Relaxed structures from a DFT study of an O vacancy near the interface of Si4O5N2 on Si(001)

They can include metastable forms and reference structures, such as a clean host or a free molecule. Learned potentials proposed many of the starting structures, and made any amorphous part.

A periodic cell (H6N22O53Si154, charge +2), relaxed in r2SCAN:
235
Lattice="11.5491 0 0 0 11.5491 0 -0.5436 -0.5228 28.8671" pbc="T T T"
O 10.908 7.307 0.128
O 0.383 11.349 0.319
O 3.288 11.319 0.343
Si 9.288 3.833 0.508
Si 10.285 11.415 0.487
O 5.127 6.021 0.582
Si 4.563 7.54 0.624
Si 4.936 11.258 0.594
Si 2.183 3.561 0.657
Si 5.166 3.273 0.791
Si 9.467 7.448 0.97
Si 2.266 7.584 1.005
Si 1.831 11.352 1.125
Si 9.557 1.794 1.804
O 5.576 8.086 1.784
Si 5.465 5.231 2.015
Si 1.799 5.529 2.044
Si 9.541 9.571 1.962
Si 5.484 1.462 2.13
Si 9.395 5.508 2.192
Si 1.831 1.832 2.256
Si 5.536 9.66 2.275
Si 1.807 9.407 2.387
Si 7.583 1.721 3.256
Si 11.342 1.86 3.412
Si 7.402 5.592 3.386
Si 11.399 5.551 3.421
Si 7.612 9.652 3.393
Si 3.658 5.55 3.506
Si 11.325 9.462 3.514
Si 3.702 1.715 3.629
Si 3.684 9.554 3.731
Si 7.499 3.654 4.732
Si 7.502 7.599 4.695
Si 7.586 -0.066 4.822
Si 11.359 7.495 4.815
Si 11.361 11.446 4.798
Si 3.702 3.681 4.926
Si 11.375 3.705 4.87
Si 3.707 7.501 4.882
Si 3.652 11.43 5.058
Si 9.406 7.536 6.134
Si 9.472 -0.1 6.204
Si 1.748 3.683 6.24
Si 5.651 3.673 6.218
Si 9.413 3.703 6.168
Si 1.739 7.535 6.186
Si 5.651 7.555 6.185
Si 5.666 11.429 6.23
Si 1.672 -0.112 6.259
Si 9.425 5.633 7.544
Si 1.723 9.474 7.545
Si 9.45 9.48 7.515
Si 1.734 1.784 7.622
Si 5.632 1.773 7.604
Si 9.458 1.8 7.581
Si 1.751 5.629 7.583
Si 5.649 5.628 7.559
Si 5.629 9.482 7.558
Si 3.688 1.762 8.934
Si 3.704 5.642 8.925
Si 11.359 5.641 8.929
Si 3.663 9.501 8.881
Si 7.545 9.497 8.919
Si 11.362 9.493 8.906
Si 7.543 1.767 8.956
Si 11.37 1.786 8.964
Si 7.539 5.639 8.955
Si -0.16 -0.154 10.315
Si 3.673 -0.159 10.296
Si 7.535 -0.15 10.329
Si -0.163 3.705 10.298
Si 3.691 3.689 10.273
Si 7.529 3.694 10.287
Si -0.161 7.593 10.276
Si 3.671 7.602 10.265
Si 7.54 7.589 10.287
Si 5.606 3.698 11.648
Si 9.45 3.656 11.628
Si 9.475 7.621 11.636
Si 5.595 7.671 11.626
Si 1.772 -0.159 11.699
Si 5.579 -0.149 11.68
Si 9.47 -0.144 11.688
Si 1.777 3.674 11.651
Si 1.756 7.579 11.668
Si 9.499 5.629 12.848
Si 5.543 5.709 12.867
Si 5.573 1.772 13.038
Si 1.769 5.608 12.971
Si 1.76 1.768 13.07
Si 9.462 1.768 13.063
Si 1.816 9.479 13.097
Si 5.627 9.536 13.125
Si 9.465 9.509 13.083
Si 7.536 5.79 14.062
Si -0.199 5.466 14.272
Si 3.698 5.694 14.337
Si 7.502 1.73 14.405
Si -0.144 9.447 14.428
Si -0.169 1.723 14.465
Si 3.678 1.824 14.467
Si 3.724 9.478 14.549
Si 7.574 9.64 14.53
Si 7.341 3.869 15.295
Si -0.101 7.39 15.554
Si 7.552 7.567 15.605
Si -0.167 -0.213 15.846
Si 3.737 -0.09 15.849
Si -0.238 3.637 15.844
Si 3.624 3.825 15.769
Si 3.744 7.497 15.9
Si 7.646 -0.009 16.083
Si 9.084 3.876 16.768
Si 5.645 4.461 16.822
Si 9.512 7.112 16.817
Si 5.798 6.821 16.965
Si 1.693 6.92 16.986
Si 1.756 0.151 17.094
H 1.739 1.651 17.114
Si 1.718 4.395 17.104
Si 5.597 -0.037 17.333
N 9.308 5.447 17.416
Si 9.713 -0.036 17.551
O 8.335 2.768 17.791
O 5.379 10.108 18.214
O 1.369 7.891 18.278
N 5.676 1.351 18.439
O 6.075 3.961 18.357
O 6.306 7.008 18.511
N 9.813 7.638 18.456
O 9.516 10.216 18.494
O 10.255 1.089 18.639
Si 6.931 2.602 18.627
O 1.987 3.702 18.568
Si 9.72 6.004 18.968
Si 1.863 -0.068 19.448
O 11.152 5.425 19.458
Si 9.444 8.939 19.491
N 3.589 -0.104 19.621
O 3.434 8.662 19.583
Si 4.45 9.933 19.566
Si 4.564 1.322 19.805
Si 1.825 8.379 19.756
Si 7.155 7.074 19.898
N 1.072 1.482 20.004
N 7.842 8.663 20.048
Si 10.899 1.306 20.139
O 7.432 2.315 20.126
Si 1.941 3.034 20.055
N 8.483 5.912 20.116
N 1.239 9.992 20.206
N 3.51 2.529 20.575
O 1.366 7.083 20.711
O 7.588 -0.3 20.816
Si 0.448 5.683 20.831
O 10.417 9.054 20.833
O 5.442 9.702 20.817
O 10.16 2.507 20.944
H 6.148 6.841 20.933
O 1.337 4.285 20.993
O 10.696 0.013 21.091
Si 7.044 9.748 21.088
Si 7.067 1.18 21.253
N 5.388 1.156 21.357
Si -0.034 10.187 21.397
Si 8.994 5.635 21.726
N 10.729 5.838 22.018
H 2.92 0.515 22.067
Si 3.895 1.612 22.076
O 8.574 4.157 22.221
Si 9.236 2.69 22.29
O 8.004 1.644 22.484
O 8.099 6.701 22.554
O 7.325 9.282 22.627
O 5.638 7.423 23.348
Si 7.224 7.817 23.316
O 3.924 2.042 23.648
O 10.138 2.529 23.608
H 1.233 4.731 23.706
Si 10.925 6.142 23.702
O 10.723 7.732 24.017
Si 0.957 10.849 23.953
O 2.451 -0.074 24.309
H 7.05 4.365 24.336
N 0.835 5.459 24.286
O 3.216 8.082 24.282
O -0.037 0.491 24.43
O 9.624 5.514 24.464
Si 4.692 7.509 24.656
Si 3.526 1.012 24.887
Si 10.492 1.648 24.906
N 7.809 7.74 24.926
N 0.844 9.453 24.966
N 7.084 4.941 25.166
Si 8.357 6.076 25.308
Si 10.87 8.744 25.281
O 4.861 0.241 25.4
O 4.576 6.03 25.357
O 9.764 9.908 25.42
Si 2.164 8.498 25.463
O 9.222 0.924 25.613
N 5.345 8.622 25.801
Si 1.327 5.548 25.935
O -0.435 2.696 25.966
Si 7.027 8.83 26.028
N 7.25 10.554 26.015
O 2.995 1.927 26.121
Si 5.704 5.147 26.152
O 1.792 7.08 26.174
Si 8.883 11.014 26.227
O 2.445 4.46 26.381
Si 5.899 -0.084 26.619
O 2.902 9.392 26.589
O 10.879 7.902 26.663
N 5.063 3.671 26.777
N 8.844 6.158 26.936
Si 3.371 3.272 26.979
N -0.022 5.24 26.979
Si 4.392 9.11 27.127
O 6.459 1.295 27.272
Si -0.407 3.591 27.305
O 6.262 6.03 27.414
Si 10.441 6.51 27.387
O 7.412 8.384 27.553
O 9.211 10.996 27.829
Si 6.045 2.746 27.895
Si 7.597 6.798 27.931
N 5.053 10.54 27.854
O 9.811 3.539 28.193
O 4.302 7.905 28.191
O 0.657 2.846 28.26
O 7.372 3.444 28.503
H 1.198 7.297 28.518
N 3.158 2.975 28.713

A periodic cell (H6N22O53Si154, charge +1, net moment 1 μB), relaxed in r2SCAN:
235
Lattice="11.5491 0 0 0 11.5491 0 -0.5436 -0.5228 28.8671" pbc="T T T"
O 10.941 7.454 0.163
O 0.435 11.391 0.274
O 3.316 11.361 0.289
Si 10.341 11.463 0.521
Si 9.334 3.933 0.642
O 5.163 6.088 0.574
Si 4.582 7.6 0.62
Si 4.956 11.322 0.637
Si 2.213 3.627 0.665
Si 5.239 3.366 0.882
Si 9.501 7.534 1.035
Si 2.29 7.637 1.021
Si 1.871 11.393 1.125
O 5.623 8.156 1.739
Si 9.58 1.837 1.812
Si 5.493 5.33 2.046
Si 1.794 5.576 2.029
Si 9.565 9.65 1.993
Si 5.5 1.512 2.143
Si 1.848 1.873 2.22
Si 9.392 5.602 2.27
Si 5.559 9.716 2.276
Si 1.831 9.465 2.384
Si 7.602 1.752 3.264
Si 11.369 1.882 3.412
Si 11.418 5.596 3.45
Si 7.396 5.665 3.438
Si 7.623 9.694 3.405
Si 3.656 5.595 3.504
Si 11.356 9.483 3.527
Si 3.701 1.754 3.629
Si 3.711 9.579 3.729
Si 7.5 3.681 4.73
Si 7.502 7.65 4.728
Si 11.375 -0.08 4.79
Si 7.59 -0.033 4.829
Si 11.364 7.526 4.829
Si 3.704 3.712 4.913
Si 11.383 3.722 4.861
Si 3.701 7.533 4.882
Si 3.651 -0.087 5.039
Si 9.412 7.539 6.147
Si 9.485 -0.104 6.194
Si 1.749 3.687 6.235
Si 5.648 3.678 6.212
Si 9.415 3.705 6.16
Si 1.739 7.539 6.197
Si 5.641 7.562 6.194
Si 1.679 11.431 6.25
Si 5.66 11.431 6.219
Si 9.419 5.626 7.539
Si 1.71 9.472 7.538
Si 9.444 9.479 7.51
Si 1.724 1.775 7.602
Si 5.622 1.766 7.585
Si 9.452 1.791 7.564
Si 1.742 5.624 7.578
Si 5.646 5.623 7.55
Si 5.612 9.484 7.551
Si 3.673 1.726 8.908
Si 7.532 1.734 8.933
Si 11.361 1.754 8.947
Si 3.696 5.61 8.913
Si 7.532 5.608 8.946
Si 11.349 5.607 8.927
Si 3.646 9.473 8.871
Si 7.534 9.47 8.904
Si 11.353 9.464 8.901
Si 3.675 3.641 10.244
Si 7.513 3.649 10.264
Si -0.184 3.66 10.288
Si -0.183 7.561 10.269
Si 3.653 7.567 10.252
Si 7.524 7.559 10.274
Si -0.187 11.361 10.305
Si 3.648 11.353 10.277
Si 7.514 11.36 10.313
Si 5.552 -0.212 11.646
Si 1.765 3.604 11.614
Si 5.585 3.622 11.605
Si 9.423 3.583 11.608
Si 1.739 7.515 11.643
Si 5.575 7.614 11.601
Si 9.453 7.564 11.624
Si 9.443 -0.205 11.675
Si 1.749 11.33 11.672
Si 5.507 5.627 12.808
Si 9.463 5.556 12.818
Si 1.74 5.529 12.931
Si 1.739 1.698 13.038
Si 5.559 1.693 13.002
Si 9.423 1.695 13.058
Si 1.783 9.413 13.069
Si 9.433 9.445 13.077
Si 5.598 9.477 13.101
Si 7.48 5.659 13.998
Si -0.228 5.353 14.214
Si 3.672 5.603 14.279
Si -0.194 1.642 14.423
Si 7.465 1.605 14.399
Si 3.667 1.75 14.408
Si -0.171 9.342 14.403
Si 3.691 9.401 14.515
Si 7.537 9.528 14.521
Si 7.291 3.748 15.258
Si -0.177 7.267 15.5
Si 7.44 7.426 15.534
Si 3.583 3.732 15.716
Si 3.744 -0.153 15.798
Si -0.284 3.534 15.814
Si 3.684 7.404 15.838
Si -0.18 11.249 15.806
Si 7.618 -0.161 16.119
Si 9.386 6.897 16.646
Si 9.031 3.706 16.71
Si 5.59 4.349 16.762
Si 5.703 6.689 16.91
Si 1.641 6.787 16.878
Si 1.757 0.195 16.988
H 1.71 1.69 16.985
Si 1.679 4.305 17.029
Si 5.549 -0.119 17.341
N 9.208 5.275 17.391
Si 9.718 -0.067 17.467
O 8.263 2.622 17.77
O 1.34 7.754 18.195
O 6.013 3.876 18.324
N 9.596 7.519 18.272
O 5.27 10.058 18.271
N 5.612 1.263 18.477
O 1.974 3.68 18.542
O 6.161 6.836 18.501
O 10.228 1.061 18.594
Si 6.863 2.526 18.602
O 9.833 10.179 18.749
Si 9.595 5.909 18.895
Si 1.811 -0.033 19.311
Si 9.164 8.706 19.317
O 11.043 5.427 19.451
Si 1.736 8.313 19.637
Si 4.348 9.912 19.614
N 3.486 -0.135 19.71
O 3.326 8.651 19.653
Si 4.502 1.278 19.83
Si 6.999 6.959 19.867
N 7.597 8.625 19.903
N 1.037 9.954 19.867
N 1.022 1.486 19.973
Si 1.908 3.039 20.024
Si 10.862 1.332 20.081
O 7.373 2.308 20.123
N 8.424 5.907 20.134
Si 10.948 10.123 20.177
N 3.466 2.52 20.592
O 10.195 8.779 20.631
O 1.287 7.08 20.66
O 7.514 -0.323 20.752
Si 0.385 5.683 20.788
O 10.613 -0.062 20.934
O 5.332 9.7 20.884
O 10.135 2.479 20.952
O 1.281 4.289 20.954
H 6.06 6.753 20.968
Si 6.943 9.733 21.037
Si 7.024 1.166 21.235
N 5.344 1.137 21.384
Si 8.995 5.643 21.739
N 10.73 5.869 22.033
Si 3.888 1.679 22.112
H 2.875 0.621 22.255
Si 9.223 2.663 22.301
O 8.614 4.154 22.268
O 7.989 1.615 22.461
O 7.37 9.279 22.54
O 8.105 6.706 22.572
Si 7.27 7.86 23.318
O 5.684 7.481 23.365
O 10.177 2.426 23.587
O 4.035 2.213 23.658
H 1.411 4.915 23.708
Si 10.996 6.219 23.704
O 10.904 7.839 24.012
H 7.104 4.504 24.336
N 0.886 5.517 24.328
O 3.27 8.132 24.289
O 9.693 5.649 24.488
O 2.693 0.128 24.64
Si 4.756 7.566 24.684
Si 1.231 -0.334 24.93
O 0.141 0.774 24.915
N 7.884 7.847 24.92
Si 3.794 1.316 25.008
Si 10.427 1.844 25.057
N 0.924 9.606 25.055
N 7.16 5.042 25.19
Si 8.425 6.182 25.347
Si 10.903 8.85 25.277
O 4.649 6.093 25.38
O 9.855 10.066 25.36
O 5.103 0.521 25.46
Si 2.263 8.561 25.488
O 9.199 1.015 25.664
N 5.397 8.704 25.802
O 10.872 3.01 26.035
Si 1.376 5.648 25.985
Si 7.077 8.908 26.044
N 7.31 10.626 26.04
O 3.099 2.15 26.181
Si 5.789 5.229 26.198
O 1.811 7.198 26.187
Si 8.929 -0.469 26.264
O 2.545 4.639 26.461
O 2.984 9.515 26.56
Si 6.021 0.023 26.728
O 10.896 8.047 26.667
N 5.166 3.764 26.842
N 0.039 5.401 27.031
N 8.907 6.271 26.963
Si 3.466 3.461 27.108
Si 4.466 9.196 27.154
O 6.587 1.37 27.423
Si -0.373 3.78 27.426
O 6.329 6.141 27.431
Si 10.49 6.657 27.438
O 7.467 8.47 27.561
O 9.291 11.02 27.831
N 5.111 10.623 27.869
Si 6.146 2.846 28.001
Si 7.66 6.891 27.986
O 0.799 2.94 28.14
O 4.299 7.956 28.153
O 7.517 3.556 28.475
O 9.989 3.769 28.477
H 1.241 7.364 28.526
N 3.233 3.087 28.78

A periodic cell (H6N22O53Si154, charge +1, net moment 1 μB), relaxed in r2SCAN:
235
Lattice="11.5491 0 0 0 11.5491 0 -0.5436 -0.5228 28.8671" pbc="T T T"
O 10.947 7.456 0.167
O 0.425 11.384 0.312
O 3.331 11.359 0.326
Si 10.333 11.461 0.506
Si 2.213 3.626 0.643
Si 9.337 3.939 0.63
O 5.182 6.088 0.591
Si 4.6 7.6 0.636
Si 4.973 11.316 0.632
Si 5.236 3.363 0.862
Si 9.504 7.53 1.022
Si 2.301 7.636 1.008
Si 1.876 11.391 1.127
Si 9.58 1.84 1.806
O 5.599 8.136 1.807
Si 5.496 5.316 2.05
Si 1.8 5.576 2.018
Si 9.565 9.643 1.988
Si 5.503 1.514 2.14
Si 1.851 1.877 2.213
Si 9.393 5.603 2.268
Si 5.558 9.715 2.288
Si 1.836 9.459 2.38
Si 7.603 1.754 3.263
Si 11.37 1.883 3.405
Si 11.423 5.595 3.442
Si 7.4 5.66 3.441
Si 7.627 9.69 3.407
Si 3.656 5.595 3.503
Si 11.359 9.48 3.521
Si 3.703 1.756 3.623
Si 3.707 9.585 3.736
Si 7.505 3.679 4.731
Si 7.502 7.648 4.727
Si 11.375 -0.08 4.781
Si 7.59 -0.032 4.825
Si 11.367 7.523 4.825
Si 3.705 3.712 4.909
Si 11.387 3.722 4.857
Si 3.703 7.534 4.878
Si 3.646 -0.08 5.04
Si 9.414 7.539 6.143
Si 1.675 -0.114 6.248
Si 9.486 -0.102 6.189
Si 1.752 3.685 6.234
Si 5.648 3.677 6.211
Si 9.421 3.705 6.16
Si 1.743 7.537 6.195
Si 5.64 7.562 6.194
Si 5.658 11.433 6.215
Si 9.42 5.626 7.539
Si 1.708 9.474 7.534
Si 5.611 9.485 7.55
Si 9.444 9.479 7.508
Si 1.723 1.775 7.604
Si 5.622 1.764 7.586
Si 9.455 1.79 7.564
Si 1.745 5.622 7.581
Si 5.647 5.623 7.553
Si 3.674 1.724 8.91
Si 7.533 1.735 8.932
Si 11.362 1.756 8.95
Si 3.697 5.607 8.919
Si 7.532 5.609 8.947
Si 11.351 5.609 8.926
Si 3.644 9.475 8.868
Si 7.534 9.471 8.902
Si 11.354 9.465 8.899
Si 7.515 -0.188 10.311
Si 3.677 3.635 10.251
Si 7.514 3.65 10.264
Si -0.184 3.662 10.288
Si -0.183 7.562 10.267
Si 3.65 7.572 10.25
Si 7.523 7.56 10.273
Si -0.184 11.36 10.304
Si 3.648 11.35 10.278
Si 1.762 3.606 11.622
Si 5.59 3.62 11.614
Si 9.423 3.589 11.608
Si 1.734 7.518 11.649
Si 5.574 7.616 11.602
Si 9.452 7.565 11.623
Si 9.444 -0.203 11.673
Si 1.749 11.329 11.678
Si 5.555 11.337 11.65
Si 5.503 5.63 12.811
Si 9.46 5.559 12.821
Si 1.738 5.531 12.94
Si 1.737 1.698 13.046
Si 5.562 1.689 13.013
Si 9.428 1.698 13.052
Si 1.781 9.414 13.081
Si 9.432 9.448 13.073
Si 5.595 9.475 13.108
Si 7.476 5.668 13.994
Si -0.232 5.355 14.216
Si 3.671 5.605 14.284
Si -0.197 1.644 14.425
Si 7.477 1.613 14.396
Si 3.666 1.751 14.416
Si -0.179 9.345 14.407
Si 3.691 9.401 14.523
Si 7.538 9.532 14.516
Si 7.293 3.759 15.255
Si -0.176 7.267 15.505
Si 7.444 7.43 15.537
Si 3.58 3.737 15.722
Si 3.736 -0.154 15.804
Si -0.286 3.535 15.82
Si 3.687 7.403 15.846
Si -0.174 11.251 15.815
Si 7.596 -0.15 16.118
Si 9.026 3.717 16.714
Si 9.39 6.899 16.66
Si 5.592 4.352 16.766
Si 5.708 6.696 16.921
Si 1.641 6.794 16.891
Si 1.758 0.194 17.003
H 1.718 1.689 16.967
Si 1.679 4.304 17.047
Si 5.535 -0.111 17.353
N 9.213 5.281 17.396
Si 9.723 -0.071 17.508
O 8.258 2.608 17.741
O 1.34 7.767 18.195
O 6.029 3.879 18.317
N 9.597 7.526 18.276
O 5.267 10.059 18.264
N 5.603 1.273 18.469
O 1.98 3.673 18.546
O 6.173 6.835 18.501
O 10.236 1.083 18.586
Si 6.866 2.519 18.6
O 9.824 10.181 18.733
Si 9.599 5.914 18.91
Si 1.813 -0.025 19.332
Si 9.158 8.71 19.325
O 11.052 5.438 19.45
Si 1.737 8.316 19.647
O 3.326 8.656 19.642
Si 4.348 9.917 19.617
N 3.491 -0.129 19.698
Si 4.503 1.289 19.844
Si 7.001 6.957 19.882
N 7.592 8.626 19.904
N 1.037 9.959 19.865
N 1.023 1.489 19.97
Si 1.916 3.041 20.04
Si 10.863 1.348 20.09
O 7.391 2.293 20.107
N 8.425 5.906 20.138
Si 10.957 10.127 20.205
N 3.47 2.523 20.598
O 10.192 8.787 20.63
O 7.515 -0.327 20.746
O 1.285 7.083 20.657
Si 0.381 5.686 20.806
O 10.588 -0.051 20.916
O 5.332 9.702 20.88
O 10.138 2.493 20.951
O 1.278 4.29 20.95
H 6.045 6.75 20.965
Si 6.942 9.733 21.05
Si 7.036 1.165 21.238
N 5.355 1.147 21.378
Si 8.99 5.64 21.759
N 10.723 5.871 22.037
Si 3.893 1.665 22.136
H 2.888 0.598 22.219
Si 9.242 2.663 22.327
O 8.608 4.145 22.262
O 8.004 1.611 22.456
O 7.369 9.276 22.544
O 8.079 6.711 22.552
Si 7.256 7.857 23.331
O 5.669 7.495 23.37
O 10.199 2.426 23.593
O 4.028 2.183 23.673
Si 10.987 6.225 23.721
H 1.211 4.709 23.809
O 10.868 7.822 24.04
Si 1.144 -0.359 24.34
N 0.884 5.519 24.32
O 3.278 8.182 24.305
H 7.12 4.457 24.374
O 9.664 5.623 24.458
O 2.686 0.07 24.613
Si 4.742 7.591 24.696
N 7.873 7.835 24.923
O 0.192 0.791 24.988
Si 3.728 1.236 25.008
N 0.926 9.622 25.039
Si 10.492 1.809 25.065
N 7.153 5.041 25.197
Si 8.424 6.175 25.345
Si 10.955 8.876 25.285
O 4.645 6.112 25.391
O 9.835 10.037 25.356
O 5.084 0.505 25.473
Si 2.238 8.627 25.487
O 9.215 1.018 25.656
N 5.411 8.707 25.82
O 10.837 3.04 26.028
Si 1.385 5.671 25.978
Si 7.09 8.917 26.048
N 7.319 10.633 26.043
Si 8.948 -0.466 26.245
O 3.101 2.139 26.177
Si 5.781 5.24 26.197
O 1.813 7.215 26.156
O 2.541 4.64 26.456
O 2.989 9.487 26.619
Si 6.02 0.025 26.719
O 10.905 8.064 26.683
N 5.162 3.775 26.846
N 0.055 5.414 27.044
N 8.921 6.267 26.96
Si 3.46 3.449 27.078
Si 4.473 9.194 27.164
O 6.586 1.373 27.423
Si -0.378 3.792 27.41
O 6.336 6.142 27.436
Si 10.505 6.673 27.431
O 7.49 8.473 27.564
O 9.289 11.025 27.829
N 5.13 10.621 27.886
Si 6.145 2.85 27.981
Si 7.671 6.892 27.97
O 0.785 2.944 28.141
O 4.366 7.971 28.202
O 7.512 3.557 28.483
O 9.999 3.789 28.491
H 1.256 7.367 28.515
N 3.232 3.09 28.771

A periodic cell (H6N22O53Si154, charge +1, net moment 1 μB), relaxed in r2SCAN:
235
Lattice="11.5491 0 0 0 11.5491 0 -0.5436 -0.5228 28.8671" pbc="T T T"
O 10.944 7.422 0.159
O 0.428 11.383 0.285
O 3.316 11.352 0.294
Si 10.334 11.45 0.513
Si 9.336 3.915 0.63
O 5.164 6.073 0.577
Si 4.585 7.585 0.624
Si 4.958 11.304 0.625
Si 2.214 3.61 0.654
Si 5.238 3.346 0.872
Si 9.502 7.515 1.021
Si 2.289 7.627 1.013
Si 1.871 11.383 1.124
Si 9.578 1.826 1.811
O 5.605 8.134 1.767
Si 5.491 5.31 2.043
Si 1.795 5.565 2.02
Si 9.565 9.632 1.984
Si 5.499 1.496 2.141
Si 1.847 1.864 2.219
Si 9.393 5.587 2.261
Si 5.553 9.704 2.276
Si 1.83 9.454 2.379
Si 7.598 1.744 3.266
Si 11.366 1.878 3.411
Si 11.418 5.589 3.443
Si 7.397 5.654 3.432
Si 7.621 9.686 3.399
Si 3.654 5.589 3.5
Si 11.354 9.479 3.522
Si 3.7 1.748 3.627
Si 3.705 9.58 3.729
Si 7.498 3.676 4.728
Si 7.497 7.644 4.719
Si 11.368 -0.082 4.786
Si 7.584 -0.04 4.826
Si 11.36 7.522 4.822
Si 3.7 3.708 4.909
Si 11.38 3.719 4.858
Si 3.698 7.532 4.873
Si 3.643 -0.088 5.04
Si 9.406 7.543 6.141
Si 1.671 -0.112 6.248
Si 9.479 -0.1 6.193
Si 1.746 3.688 6.232
Si 5.642 3.68 6.209
Si 9.412 3.707 6.159
Si 1.736 7.543 6.189
Si 5.635 7.565 6.188
Si 5.653 11.434 6.217
Si 5.64 5.628 7.548
Si 9.41 5.631 7.537
Si 1.7 9.477 7.533
Si 5.605 9.487 7.549
Si 9.436 9.482 7.511
Si 1.717 1.78 7.604
Si 5.616 1.77 7.586
Si 9.446 1.796 7.567
Si 1.736 5.63 7.572
Si 3.667 1.738 8.91
Si 7.524 1.747 8.935
Si 11.355 1.767 8.95
Si 3.686 5.622 8.908
Si 7.522 5.618 8.945
Si 11.344 5.621 8.919
Si 3.636 9.484 8.866
Si 7.525 9.479 8.905
Si 11.347 9.474 8.899
Si 3.664 3.658 10.241
Si 3.641 7.58 10.246
Si -0.193 -0.177 10.303
Si 3.639 -0.186 10.273
Si 7.504 -0.175 10.312
Si -0.192 3.68 10.284
Si 7.502 3.664 10.268
Si -0.192 7.572 10.266
Si 7.512 7.568 10.274
Si 5.54 -0.193 11.65
Si 1.754 3.626 11.619
Si 9.417 3.614 11.605
Si 5.568 3.651 11.61
Si 1.727 7.531 11.647
Si 5.56 7.631 11.602
Si 9.442 7.58 11.62
Si 1.742 -0.204 11.677
Si 9.435 -0.185 11.671
Si 9.453 5.581 12.828
Si 5.497 5.654 12.826
Si 1.731 5.548 12.943
Si 1.723 1.719 13.04
Si 5.524 1.722 12.997
Si 9.418 1.726 13.042
Si 1.773 9.428 13.076
Si 5.583 9.49 13.103
Si 9.42 9.462 13.067
Si 7.474 5.716 14.012
Si -0.238 5.381 14.225
Si 7.441 1.677 14.348
Si 3.66 5.625 14.297
Si -0.204 1.657 14.418
Si 3.64 1.763 14.428
Si -0.187 9.37 14.396
Si 3.68 9.414 14.523
Si 7.522 9.579 14.504
Si 7.289 3.801 15.26
Si -0.172 7.298 15.508
Si 7.457 7.484 15.554
Si 3.569 3.754 15.734
Si -0.215 -0.28 15.8
Si 3.697 -0.15 15.819
Si -0.297 3.55 15.813
Si 3.684 7.421 15.863
Si 7.571 -0.048 16.03
Si 9.024 3.756 16.724
Si 9.407 6.958 16.691
Si 5.584 4.379 16.774
Si 5.722 6.727 16.932
Si 1.634 6.815 16.914
Si 1.709 0.108 17.037
H 1.693 1.605 17.082
Si 1.658 4.306 17.055
Si 5.54 -0.094 17.314
Si 9.619 -0.072 17.432
N 9.232 5.321 17.391
O 8.26 2.657 17.762
O 1.333 7.775 18.228
O 5.318 10.065 18.227
O 6.009 3.891 18.323
N 9.649 7.548 18.307
O 9.337 10.17 18.355
N 5.609 1.279 18.454
O 1.924 3.63 18.543
O 6.207 6.859 18.504
O 10.195 1.003 18.573
Si 6.86 2.538 18.602
Si 9.637 5.947 18.908
Si 9.23 8.851 19.265
Si 1.799 -0.131 19.379
O 11.08 5.42 19.444
O 3.394 8.6 19.571
Si 4.391 9.885 19.57
N 3.51 -0.167 19.666
Si 1.792 8.29 19.679
Si 4.497 1.255 19.81
Si 7.063 6.987 19.872
N 7.673 8.614 19.935
N 1.006 1.402 19.977
Si 1.869 2.966 20.023
Si 10.834 1.206 20.064
O 7.364 2.301 20.118
N 8.452 5.889 20.127
N 1.143 9.894 20.069
N 3.44 2.475 20.577
O 10.238 8.862 20.564
O 1.356 7.022 20.676
O 7.52 -0.329 20.767
Si 0.414 5.646 20.789
O 5.364 9.678 20.848
O 10.122 2.398 20.913
O 10.596 -0.128 20.968
O 1.267 4.226 20.96
H 6.105 6.753 20.954
Si 6.978 9.713 21.027
Si -0.249 9.963 21.094
Si 7.021 1.153 21.231
N 5.339 1.125 21.366
Si 9.015 5.623 21.724
N 10.752 5.855 22.027
Si 3.878 1.641 22.092
H 2.876 0.57 22.239
O 8.651 4.129 22.244
Si 9.234 2.627 22.264
O 7.973 1.615 22.462
O 8.126 6.673 22.582
O 7.364 9.264 22.553
Si 7.279 7.835 23.305
O 5.693 7.445 23.366
O 4.02 2.174 23.643
O 10.185 2.399 23.561
H 1.44 4.914 23.698
Si 11.004 6.187 23.698
O 10.9 7.805 24.018
H 7.108 4.474 24.334
N 0.895 5.489 24.326
O 3.275 8.105 24.295
O 9.708 5.612 24.494
O 2.696 0.082 24.629
Si 4.764 7.54 24.679
Si 1.224 -0.38 24.862
O 0.141 0.736 24.872
N 7.89 7.819 24.914
Si 3.789 1.277 24.991
Si 10.436 1.813 25.023
N 0.93 9.567 25.068
N 7.165 5.013 25.187
Si 8.432 6.154 25.334
Si 10.908 8.818 25.278
O 4.652 6.069 25.383
O 9.861 10.034 25.367
O 5.103 0.492 25.452
Si 2.269 8.528 25.496
O 9.21 0.99 25.649
N 5.406 8.679 25.799
O 10.891 2.968 26.017
Si 1.38 5.618 25.98
Si 7.087 8.883 26.032
N 7.316 10.603 26.035
O 3.106 2.113 26.174
Si 5.794 5.204 26.192
O 1.822 7.163 26.198
Si 8.935 11.06 26.254
O 2.545 4.605 26.457
O 2.992 9.476 26.573
Si 6.025 0.001 26.716
O 10.902 8.017 26.671
N 5.168 3.739 26.837
N 0.042 5.367 27.026
N 8.909 6.241 26.957
Si 3.468 3.428 27.094
Si 4.479 9.171 27.15
O 6.589 1.347 27.417
Si -0.372 3.744 27.406
O 6.332 6.112 27.431
Si 10.492 6.624 27.43
O 7.473 8.447 27.553
O 9.288 11.012 27.827
N 5.116 10.604 27.865
Si 6.146 2.823 27.99
Si 7.663 6.867 27.972
O 0.794 2.91 28.14
O 4.329 7.942 28.168
O 7.509 3.536 28.481
O 9.983 3.732 28.455
H 1.239 7.355 28.521
N 3.233 3.064 28.774
